Relaxed surfaces of Ni2AlO4 (Fd-3m)

Miller indices refer to the conventional cell with roughly a = 8.1 Å. A slab's termination, or an adsorbate's site, needn't be the most stable one. Unless it was free, the lattice is the bulk crystal's, which may come from another functional.

A (310) slab (16 Al, 32 Ni and 64 O atoms, net moment 52 μB), relaxed in r2SCAN with the first 42 atoms held:
112
Lattice="8.0914 0 0 0 12.7936 0 0 0 23.6242" pbc="T T F"
Ni 0 5.117 10.221
O 6.094 5.085 10.237
O 1.997 5.15 10.205
O 2.049 11.547 10.205
Ni 4.046 11.514 10.221
O 6.043 11.482 10.237
O 4.02 0.623 10.828
O 0.026 7.02 10.828
Ni 2.023 0.64 10.861
O 0.026 0.656 10.893
Al 3.034 3.838 10.861
Ni 2.023 7.037 10.861
O 4.02 7.053 10.893
Al 1.011 10.235 10.861
O 1.997 2.526 11.517
Ni 0 2.559 11.5
O 6.094 2.591 11.484
O 2.049 8.923 11.517
Ni 4.046 8.956 11.5
O 6.043 8.988 11.484
Al 5.057 1.279 12.14
Ni 6.069 4.478 12.14
O 8.066 4.461 12.107
Al 7.08 7.676 12.14
O 4.072 10.858 12.107
Ni 6.069 10.875 12.14
O 4.072 4.494 12.173
O 8.066 10.891 12.173
Ni 0 0 12.78
O 1.997 0.033 12.763
O 2.049 6.429 12.763
Ni 4.046 6.397 12.78
O 6.043 6.364 12.796
O 6.094 12.761 12.796
O 0.026 1.903 13.387
Ni 2.023 1.919 13.419
Al 1.011 5.117 13.419
Ni 2.023 8.316 13.419
O 4.02 8.3 13.387
Al 3.034 11.514 13.419
O 4.02 1.935 13.452
O 0.026 8.332 13.452
O 8.084 2.67 6.857
O 4.053 9.067 6.857
O 4.232 2.13 7.123
Ni 6.174 2.063 7.052
Ni 5.963 8.46 7.052
O 7.905 8.527 7.123
O 2.236 3.908 7.647
O 5.917 3.969 7.584
O 1.81 10.304 7.647
O 6.22 10.366 7.584
Ni 4.082 3.872 7.719
Al 7.613 4.187 7.718
Ni 8.055 10.268 7.719
Al 4.524 10.584 7.718
Al 1.239 2.487 8.124
O 0.237 5.725 8.099
Al 2.806 8.884 8.124
O 3.808 12.122 8.099
Ni 2.115 5.669 8.288
O 3.964 5.686 8.267
O 0.082 12.082 8.267
Ni 1.93 12.066 8.288
O 2.049 1.094 8.772
O 6.109 1.241 8.841
O 1.997 7.49 8.772
O 6.028 7.638 8.841
Ni 4.093 1.252 8.86
Ni 8.044 7.649 8.86
O 0.046 3.301 9.296
O 3.999 9.698 9.296
O 4.046 3.148 9.584
Ni 6.014 3.15 9.617
Al 5.03 6.356 9.569
O 0 9.545 9.584
Ni 6.123 9.546 9.617
Al 7.107 12.753 9.569
O 2.05 3.849 14.089
Ni 4.04 3.823 14.064
O 6.028 3.952 14.127
Ni 0.006 10.22 14.064
O 1.996 10.246 14.089
O 6.109 10.349 14.127
Al 7.022 2.526 14.69
Al 5.115 8.922 14.69
O 4.036 5.743 14.757
Ni 6.096 5.825 14.757
O 0.102 5.853 14.76
O 0.009 12.14 14.757
O 3.943 12.25 14.76
Ni 6.041 12.222 14.757
O 5.903 1.25 15.238
O 6.234 7.647 15.238
Ni 4.05 1.311 15.297
Ni 8.087 7.707 15.297
O 2.151 1.283 15.51
O 1.895 7.68 15.51
Al 2.673 6.136 15.739
Al 1.372 12.533 15.739
O 3.927 3.08 15.754
O 0.119 9.477 15.754
O 8.083 3.044 16.004
Ni 1.931 3.217 15.985
O 4.054 9.44 16.004
Ni 2.115 9.614 15.985
Ni 8.03 4.851 16.466
O 6.344 5.349 16.489
Ni 4.107 11.247 16.466
O 5.793 11.746 16.489
O 1.846 5.041 16.776
O 2.2 11.438 16.776
